Relaxed point defects in MnAl3Hf2 (R-3m)

Each is one defect in a periodic cell, named by the atoms that it adds and removes. Nearby atoms may have rearranged, and its site needn't be the most stable one. Unless it was free, the lattice is the bulk crystal's, which may come from another functional.

One Hf vacancy (Al48Hf31Mn16, net moment 1.4 μB), relaxed in r2SCAN:
95
Lattice="0 -15.1464 8.4652 5.2589 -18.1943 -0.0335 0 36.3887 0.067" pbc="T T T"
Mn 0 0.05 0.003
Mn 2.635 4.532 0.016
Mn 0 9.115 0.019
Mn 2.624 22.727 0.05
Hf 2.63 -1.502 0.51
Hf 0 3.031 0.537
Hf 2.629 7.592 0.524
Hf 0 12.143 0.501
Hf 2.629 16.693 0.543
Hf 0 21.242 0.548
Hf 2.63 25.787 0.558
Hf 0 30.333 0.555
Al 3.948 -12.891 2.103
Al 1.317 -8.342 2.115
Al 3.944 -8.344 2.113
Al 2.64 -6.06 2.108
Al 1.317 -3.78 2.099
Al 3.946 -3.767 2.077
Al 0 -1.518 2.08
Al 1.32 0.758 2.115
Al 3.943 0.754 2.114
Al 2.626 3.035 2.125
Al 1.311 5.304 2.136
Al 3.942 5.317 2.138
Al 0 7.578 2.144
Al 1.315 9.851 2.146
Al 3.942 9.852 2.148
Al 2.619 12.134 2.141
Al 1.313 14.427 2.111
Al 3.942 14.415 2.133
Al 0 16.682 2.127
Al 1.316 18.949 2.148
Al 3.938 18.953 2.149
Al 2.633 21.229 2.158
Al 1.317 23.511 2.172
Al 0 25.778 2.179
Hf 2.632 -10.625 3.715
Hf 0 -6.067 3.732
Hf 2.581 -1.491 3.741
Hf 2.627 7.57 3.749
Hf 0 2.959 3.784
Hf 0 12.132 3.76
Hf 2.678 16.704 3.775
Hf 0 21.217 3.796
Mn 2.631 -7.54 4.227
Mn 0 -3.105 4.243
Mn 2.694 1.573 4.253
Mn 0 6.028 4.266
Mn 2.628 10.655 4.26
Mn 0 15.151 4.256
Mn 2.565 19.768 4.286
Mn 0 24.235 4.304
Hf 2.641 -13.636 4.724
Hf 2.63 -4.513 4.726
Hf 2.618 4.559 4.758
Hf 0 9.118 4.776
Hf 2.629 13.682 4.759
Hf 0 18.211 4.783
Hf 0 27.312 4.811
Al 3.945 -25.019 6.329
Al 3.925 -20.5 6.34
Al 3.945 -11.353 6.344
Al 2.63 -9.087 6.349
Al 3.949 -2.267 6.349
Al 2.58 -18.176 6.358
Al 1.303 -15.899 6.375
Al 3.915 -15.877 6.365
Al 1.313 -11.35 6.353
Al 1.314 -6.825 6.362
Al 3.946 -6.818 6.358
Al 0 -4.56 6.372
Al 1.334 -2.306 6.373
Al 2.679 0.018 6.391
Al 1.344 2.317 6.398
Al 3.956 2.295 6.409
Al 0 4.569 6.383
Al 1.314 6.841 6.378
Al 3.946 6.845 6.387
Al 2.629 9.108 6.383
Al 1.313 11.376 6.391
Al 0 13.654 6.389
Al 1.31 15.927 6.382
Al 0 22.764 6.423
Hf 0 0.007 7.834
Hf 2.627 -22.748 7.949
Hf 2.632 -13.629 7.97
Hf 0 -9.099 7.972
Hf 2.632 -4.553 7.982
Hf 2.627 4.565 8.003
Hf 0 9.096 8.005
Hf 0 18.185 8.013
Mn 2.61 -19.739 8.447
Mn 2.649 -1.545 8.481
Mn 0 3.098 8.485
Mn 0 12.166 8.513

One Mn vacancy (Al48Hf32Mn15, net moment 2.8 μB), relaxed in r2SCAN:
95
Lattice="0 -15.1464 8.4652 5.2589 -18.1943 -0.0335 0 36.3887 0.067" pbc="T T T"
Mn 2.634 4.535 0.024
Mn 2.625 22.73 0.057
Hf 2.666 -1.535 0.523
Hf 0 3.081 0.521
Hf 2.63 7.593 0.527
Hf 0 12.131 0.516
Hf 2.593 16.659 0.556
Hf 0 21.245 0.562
Hf 2.629 25.788 0.56
Hf 0 30.328 0.556
Al 0 -1.515 2.033
Al 3.942 -12.879 2.112
Al 1.316 -8.345 2.114
Al 3.944 -8.345 2.111
Al 2.629 -6.065 2.114
Al 1.312 -3.787 2.098
Al 3.943 -3.786 2.103
Al 1.318 0.76 2.065
Al 3.942 0.762 2.124
Al 2.63 3.037 2.138
Al 1.316 5.315 2.145
Al 3.945 5.314 2.149
Al 0 7.583 2.139
Al 1.315 9.849 2.145
Al 3.943 9.849 2.148
Al 2.63 12.129 2.148
Al 1.315 14.409 2.136
Al 3.947 14.408 2.132
Al 0 16.682 2.139
Al 3.941 18.955 2.098
Al 1.317 18.956 2.157
Al 2.629 21.231 2.172
Al 1.314 23.509 2.182
Al 0 25.776 2.179
Hf 2.629 -10.623 3.726
Hf 0 -6.069 3.73
Hf 2.623 -1.51 3.718
Hf 0 3.022 3.742
Hf 2.63 7.571 3.759
Hf 0 12.128 3.765
Hf 2.636 16.685 3.751
Hf 0 21.224 3.843
Mn 2.627 -16.654 4.213
Mn 2.634 -7.55 4.228
Mn 0 -3.037 4.225
Mn 2.631 1.54 4.246
Mn 0 6.056 4.269
Mn 2.625 10.644 4.261
Mn 0 15.141 4.272
Mn 0 24.252 4.311
Hf 2.623 -13.626 4.744
Hf 2.631 -4.525 4.731
Hf 0 0.019 4.7
Hf 2.635 4.568 4.778
Hf 0 9.112 4.776
Hf 2.628 13.669 4.765
Hf 0 18.229 4.792
Hf 0 27.302 4.814
Al 3.946 -20.451 6.319
Al 2.631 -18.184 6.345
Al 3.944 -15.92 6.347
Al 0 -4.533 6.343
Al 1.318 -15.913 6.407
Al 1.312 -11.361 6.36
Al 3.946 -11.352 6.355
Al 2.627 -9.086 6.357
Al 1.314 -6.816 6.355
Al 3.945 -6.818 6.359
Al 1.313 -2.256 6.352
Al 3.943 -2.26 6.358
Al 2.628 0.011 6.378
Al 1.315 2.274 6.381
Al 3.941 2.281 6.441
Al 0 4.56 6.373
Al 1.313 6.843 6.389
Al 3.946 6.833 6.394
Al 2.632 9.108 6.39
Al 1.314 11.376 6.393
Al 3.945 11.378 6.389
Al 0 13.654 6.39
Al 1.316 15.934 6.391
Al 0 22.749 6.476
Hf 2.632 -22.745 7.948
Hf 2.662 -13.61 7.958
Hf 0 -9.094 7.969
Hf 2.626 -4.551 7.981
Hf 0 -0.001 7.964
Hf 2.597 4.584 7.991
Hf 0 9.101 8.009
Hf 0 18.144 7.996
Mn 2.634 -19.741 8.456
Mn 0 -6.016 8.474
Mn 2.625 -1.546 8.489
Mn 0 3.086 8.491
Mn 0 12.168 8.511

One Al vacancy (Al47Hf32Mn16, net moment 1.7 μB), relaxed in r2SCAN:
95
Lattice="0 -15.1464 8.4652 5.2589 -18.1943 -0.0335 0 36.3887 0.067" pbc="T T T"
Mn 2.629 -4.565 -0.003
Mn 2.629 4.515 0.012
Mn 2.629 22.714 0.05
Hf 2.629 -1.507 0.505
Hf 0.002 3.036 0.511
Hf 5.257 3.036 0.511
Hf 2.629 7.601 0.523
Hf 0.005 12.17 0.513
Hf 5.254 12.17 0.513
Hf 2.629 16.7 0.56
Hf 2.629 25.792 0.557
Al 3.944 -12.881 2.099
Al 1.315 -8.338 2.109
Al 3.944 -8.338 2.109
Al 2.629 -6.058 2.11
Al 1.317 -3.778 2.12
Al 3.942 -3.778 2.12
Al 0 -1.512 2.12
Al 1.314 0.752 2.118
Al 3.945 0.752 2.118
Al 2.629 3.029 2.144
Al 1.317 5.309 2.131
Al 3.942 5.309 2.131
Al 0.002 7.585 2.137
Al 5.257 7.585 2.137
Al 1.317 9.86 2.144
Al 3.942 9.86 2.144
Al 2.629 12.141 2.13
Al 1.314 14.418 2.156
Al 3.945 14.418 2.156
Al 0 16.682 2.154
Al 1.317 18.948 2.155
Al 3.942 18.948 2.155
Al 2.629 21.228 2.164
Al 1.315 23.508 2.166
Hf 5.257 -24.255 3.697
Hf 2.629 -10.622 3.718
Hf 2.629 -1.53 3.714
Hf 0.005 2.999 3.761
Hf 5.254 2.999 3.761
Hf 2.629 7.569 3.751
Hf 0.002 12.134 3.764
Hf 2.629 16.677 3.77
Mn 2.629 -16.654 4.21
Mn 2.629 -7.544 4.225
Mn 0.009 -3.04 4.251
Mn 5.25 -3.04 4.251
Mn 2.629 1.465 4.277
Mn 0.004 6.04 4.265
Mn 5.255 6.04 4.265
Mn 2.629 10.655 4.263
Hf 5.212 -18.176 4.709
Hf 2.629 -13.638 4.724
Hf 2.629 -4.507 4.741
Hf 2.629 4.553 4.761
Hf 0 9.12 4.774
Hf 2.629 13.672 4.775
Hf 0.046 18.213 4.776
Hf 0 27.314 4.808
Al 3.948 -24.998 6.324
Al 3.946 -20.452 6.329
Al 2.629 -18.183 6.336
Al 3.946 -15.914 6.344
Al 1.311 -11.368 6.349
Al 3.948 -11.368 6.349
Al 1.333 -2.156 6.337
Al 3.926 -2.156 6.337
Al 2.629 -9.089 6.353
Al 1.316 -6.81 6.356
Al 3.943 -6.81 6.356
Al 0.03 -4.506 6.37
Al 5.228 -4.506 6.37
Al 1.333 2.18 6.403
Al 3.926 2.18 6.403
Al 0.03 4.53 6.37
Al 5.228 4.53 6.37
Al 1.316 6.833 6.383
Al 3.943 6.833 6.383
Al 2.629 9.112 6.387
Al 1.311 11.391 6.391
Al 1.313 15.937 6.396
Al 1.313 20.475 6.411
Hf 2.629 -22.728 7.949
Hf 5.212 -18.189 7.963
Hf 2.629 -13.649 7.964
Hf 0 -9.096 7.966
Hf 2.629 -4.53 7.979
Hf 2.629 4.531 7.999
Hf 0 9.098 7.999
Hf 0.046 18.199 8.03
Mn 0.004 -6.017 8.474
Mn 5.255 -6.017 8.474
Mn 2.629 -1.442 8.463
Mn 0.009 3.063 8.489
Mn 5.25 3.063 8.489
